Relaxed structures: Fm-3m Mg2Sn(111) on R-3m Bi2Se3(0001)

3 cells of Mg2Sn(111) on 4 of Bi2Se3(0001), with [11-2] along [1-210]; the film is strained by +0.5% and +0.5% in the plane and −0.1% along its normal. The learned potential PET-MAD placed the film on the substrate, for up to three pairs of terminations. DFT then relaxed up to 6 Å on each side of the interface, with the rest of the substrate held and the rest of the film rigid, and the same atoms of each slab alone.

The interface (24 Bi, 36 Mg, 36 Se and 18 Sn atoms), relaxed in r2SCAN+rVV10:
114
Lattice="8.2951 0 0 -4.1476 7.1838 0 0 0 64" pbc="T T F"
Se 0.008 0.007 6.972
Se 4.156 0.007 6.972
Se -2.066 3.599 6.972
Se 2.082 3.599 6.972
Bi 2.08 1.204 8.511
Bi 6.228 1.204 8.511
Bi 0.006 4.795 8.511
Bi 4.154 4.795 8.511
Se 0.005 2.398 10.447
Se 4.153 2.398 10.447
Se -2.069 5.99 10.447
Se 2.079 5.99 10.447
Bi 0 0 12.366
Bi 4.148 0 12.366
Bi -2.074 3.592 12.366
Bi 2.074 3.592 12.366
Se 2.074 1.197 13.925
Se 6.221 1.197 13.925
Se 0 4.789 13.925
Se 4.148 4.789 13.925
Se 0 2.395 16.671
Se 4.148 2.395 16.671
Se -2.074 5.986 16.671
Se 2.074 5.986 16.671
Bi 0 0 18.23
Bi 4.148 0 18.23
Bi -2.074 3.592 18.23
Bi 2.074 3.592 18.23
Se 2.074 1.197 20.166
Se 6.221 1.197 20.166
Se 0 4.789 20.166
Se 4.148 4.789 20.166
Bi 0 2.395 22.101
Bi 4.148 2.395 22.101
Bi -2.074 5.986 22.101
Bi 2.074 5.986 22.101
Se 0 0 23.66
Se 4.148 0 23.66
Se -2.074 3.592 23.66
Se 2.074 3.592 23.66
Se 2.074 1.197 26.407
Se 6.221 1.197 26.407
Se 0 4.789 26.407
Se 4.148 4.789 26.407
Bi 0 2.395 27.965
Bi 4.148 2.395 27.965
Bi -2.074 5.986 27.965
Bi 2.074 5.986 27.965
Se 8.287 0.001 29.918
Se -2.05 3.557 29.943
Se 2.086 3.636 29.948
Se -0.055 7.174 29.947
Bi 2.115 1.165 31.788
Bi 6.214 1.251 31.79
Bi 4.088 4.771 31.804
Bi -0.017 4.781 31.861
Se -0.098 2.389 33.435
Se 4.134 2.395 33.403
Se 2.1 5.911 33.44
Se -2.044 6.062 33.448
Mg 6.907 2.403 35.879
Mg 2.731 4.798 35.881
Mg -1.393 7.181 35.88
Sn 5.502 0.025 36.793
Sn 1.387 2.39 36.789
Sn 5.493 4.768 36.775
Mg 8.278 0.002 37.732
Mg -0.02 4.792 37.732
Mg 4.127 2.396 37.761
Mg 5.524 0.036 39.707
Mg 1.384 2.425 39.705
Mg -2.771 4.816 39.7
Sn -0.004 0.032 40.696
Sn 4.144 2.426 40.696
Sn -0.004 4.821 40.696
Mg 2.761 0.032 41.667
Mg -1.386 2.426 41.667
Mg 2.762 4.821 41.667
Mg -0.004 0.032 43.61
Mg 4.144 2.426 43.61
Mg -0.004 4.821 43.61
Sn 2.761 0.032 44.581
Sn -1.386 2.426 44.581
Sn 2.762 4.821 44.581
Mg 5.527 0.032 45.552
Mg 1.379 2.426 45.552
Mg -2.769 4.821 45.552
Mg 2.761 0.032 47.495
Mg -1.386 2.426 47.495
Mg 2.762 4.821 47.495
Sn 5.527 0.032 48.466
Sn 1.379 2.426 48.466
Sn -2.769 4.821 48.466
Mg -0.004 0.032 49.438
Mg 4.144 2.426 49.438
Mg -0.004 4.821 49.438
Mg 5.527 0.032 51.38
Mg 1.379 2.426 51.38
Mg -2.769 4.821 51.38
Sn -0.004 0.032 52.352
Sn 4.144 2.426 52.352
Sn -0.004 4.821 52.352
Mg 2.763 0.031 53.352
Mg -1.384 2.425 53.352
Mg 2.763 4.82 53.352
Mg -0.006 0.029 55.24
Mg 4.142 2.424 55.24
Mg -0.005 4.818 55.24
Sn 2.755 0.029 56.323
Sn -1.392 2.424 56.323
Sn 2.755 4.818 56.323
Mg 5.522 0.031 56.962
Mg 1.374 2.425 56.962
Mg -2.773 4.82 56.962

The strained slab of Fm-3m Mg2Sn(111) alone (36 Mg and 18 Sn atoms), relaxed in r2SCAN+rVV10:
54
Lattice="8.2951 0 0 -4.1476 7.1838 0 0 0 34.56" pbc="T T F"
Mg 2.738 0 6.85
Mg 6.888 2.395 6.842
Mg 2.738 4.792 6.847
Sn 5.502 0.002 7.482
Sn 1.354 2.394 7.481
Sn 5.502 4.788 7.48
Mg 8.269 0.003 8.565
Mg 4.122 2.4 8.562
Mg -0.026 4.789 8.562
Mg 5.503 0.004 10.449
Mg 1.356 2.398 10.449
Mg 5.504 4.794 10.448
Sn 8.266 0.004 11.451
Sn 4.118 2.398 11.451
Sn -0.029 4.793 11.451
Mg 2.736 0.004 12.423
Mg 6.883 2.398 12.423
Mg 2.736 4.793 12.423
Mg 8.266 0.004 14.366
Mg 4.118 2.398 14.366
Mg -0.029 4.793 14.366
Sn 2.736 0.004 15.337
Sn 6.883 2.398 15.337
Sn 2.736 4.793 15.337
Mg 5.501 0.004 16.308
Mg 1.353 2.398 16.308
Mg 5.501 4.793 16.308
Mg 2.736 0.004 18.251
Mg 6.883 2.398 18.251
Mg 2.736 4.793 18.251
Sn 5.501 0.004 19.222
Sn 1.353 2.398 19.222
Sn 5.501 4.793 19.222
Mg 8.266 0.004 20.193
Mg 4.118 2.398 20.193
Mg -0.029 4.793 20.193
Mg 5.501 0.004 22.136
Mg 1.353 2.398 22.136
Mg 5.501 4.793 22.136
Sn 8.266 0.004 23.107
Sn 4.118 2.398 23.107
Sn -0.029 4.793 23.107
Mg 2.738 0.003 24.108
Mg 6.885 2.398 24.108
Mg 2.738 4.792 24.108
Mg 8.264 0.001 25.996
Mg 4.116 2.396 25.996
Mg -0.031 4.79 25.996
Sn 2.73 0.001 27.079
Sn 6.877 2.396 27.079
Sn 2.73 4.79 27.079
Mg 5.496 0.003 27.718
Mg 1.348 2.398 27.718
Mg 5.496 4.792 27.718
